Relaxed crystal structures

GaSeCl (Pnnm), relaxed in r2SCAN+rVV10:
{"group": "Pnnm", "cell": {"a": 5.571, "b": 14.268, "c": 3.777}, "sites": [["Ga", "4g", 0.0225, 0.1884, 0], ["Se", "4g", 0.2519, 0.3334, 0], ["Cl", "4g", 0.266, 0.0709, 0]]}

AlTeBr (Pnma), relaxed in r2SCAN+rVV10:
{"group": "Pbnm", "cell": {"a": 5.874, "b": 16.123, "c": 4.113}, "sites": [["Al", "4c", 0.0503, 0.1845, 0.25], ["Te", "4c", 0.2676, 0.3277, 0.25], ["Br", "4c", 0.2714, 0.0689, 0.25]]}
